Relaxed surfaces of Rb4P3 (Cmcm)

Miller indices refer to the conventional cell with roughly a = 5.3 Å, b = 11.9 Å, c = 15.6 Å. A slab's termination, or an adsorbate's site, needn't be the most stable one. Unless it was free, the lattice is the bulk crystal's, which may come from another functional.

A (021) slab (24 P and 32 Rb atoms, net moment 1 μB), relaxed in RPBE:
56
Lattice="10.6302 0 0 -2.6587 17.4096 0 0 0 27.4826" pbc="T T F"
Rb 7.976 10.371 7.698
Rb -0.046 3.606 8.043
Rb 5.357 3.542 8.071
Rb 2.656 13.275 9.305
Rb 7.962 13.692 9.547
Rb 5.29 7.436 9.68
Rb 0.03 7.455 9.692
P 2.659 4.895 9.973
P 7.971 4.851 10.02
P 5.411 11.35 10.114
P -0.101 11.353 10.108
P 2.647 2.699 10.185
Rb 0.043 0.114 10.312
P 7.986 2.659 10.267
Rb 2.656 17.313 10.251
P 0.028 14.931 11.326
P 5.28 14.923 11.348
P 7.97 6.145 11.783
P 2.662 6.158 11.776
P -0.05 12.789 11.752
P 5.358 12.78 11.763
Rb 2.654 10.222 11.939
Rb 5.291 3.824 12.18
Rb 0.025 3.86 12.196
Rb 7.974 10.27 12.16
Rb 7.963 0.701 13.748
Rb 0.006 7.607 13.75
Rb 5.309 7.597 13.733
Rb 2.639 14.447 13.667
Rb 7.982 14.503 13.735
Rb 2.676 0.757 13.815
Rb 7.972 4.933 15.322
Rb 5.29 11.343 15.287
Rb 0.024 11.38 15.303
Rb 2.661 4.982 15.544
P -0.043 2.424 15.719
P 5.365 2.414 15.731
P 2.653 9.046 15.706
P 7.975 9.059 15.699
P 0.035 0.281 16.135
P 5.287 0.272 16.157
P 7.959 12.544 17.215
Rb 5.272 15.089 17.171
Rb 0.001 15.3 17.232
P 2.668 12.504 17.298
P -0.096 3.854 17.368
P 5.416 3.851 17.374
P 2.656 10.308 17.51
P 7.975 10.353 17.463
Rb 5.285 7.749 17.79
Rb 0.025 7.767 17.802
Rb 7.983 1.511 17.936
Rb 2.659 1.929 18.178
Rb 5.361 11.598 19.44
Rb -0.042 11.662 19.412
Rb 7.969 4.833 19.784

A (021) slab with N added as an adsorbate (1 N, 24 P and 32 Rb atoms, net moment 1.2 μB), relaxed in RPBE with the first 39 atoms held:
57
Lattice="10.6302 0 0 -2.6587 17.4096 0 0 0 27.4826" pbc="T T F"
Rb 7.976 10.371 6.448
Rb 5.357 3.542 6.821
Rb -0.046 3.606 6.793
Rb 2.656 13.275 8.055
Rb 7.962 13.692 8.297
Rb 5.29 7.436 8.43
Rb 0.03 7.455 8.442
P 2.659 4.895 8.723
P 7.971 4.851 8.77
P 2.647 2.699 8.935
P 5.411 11.35 8.864
P -0.101 11.353 8.858
P 7.986 2.659 9.017
Rb 2.656 17.313 9.001
Rb 0.043 0.114 9.062
P 0.028 14.931 10.076
P 5.28 14.923 10.098
P 7.97 6.145 10.533
P 2.662 6.158 10.526
P -0.05 12.789 10.502
P 5.358 12.78 10.513
Rb 2.654 10.222 10.689
Rb 5.291 3.824 10.93
Rb 0.025 3.86 10.946
Rb 7.974 10.27 10.91
Rb 2.639 14.447 12.417
Rb 7.963 0.701 12.498
Rb 0.006 7.607 12.5
Rb 5.309 7.597 12.483
Rb 7.982 14.503 12.485
Rb 2.676 0.757 12.565
Rb 5.29 11.343 14.037
Rb 7.972 4.933 14.072
Rb 0.024 11.38 14.053
Rb 2.661 4.982 14.294
P 7.975 9.059 14.449
P -0.043 2.424 14.469
P 5.365 2.414 14.481
P 2.653 9.046 14.456
P 0.057 0.278 14.887
P 5.279 0.267 14.905
P 7.95 12.471 15.969
Rb 5.205 15.001 16.009
Rb 0.109 15.264 16.046
P -0.106 3.863 16.13
P 5.427 3.855 16.138
P 7.957 10.306 16.21
P 2.659 12.456 16.169
P 2.649 10.258 16.304
Rb -0.052 7.8 16.577
Rb 5.369 7.789 16.573
Rb 7.988 1.474 16.657
Rb 2.655 1.929 16.901
N 7.945 9.665 17.667
Rb 7.976 4.862 18.342
Rb -0.231 11.527 18.278
Rb 5.529 11.468 18.323
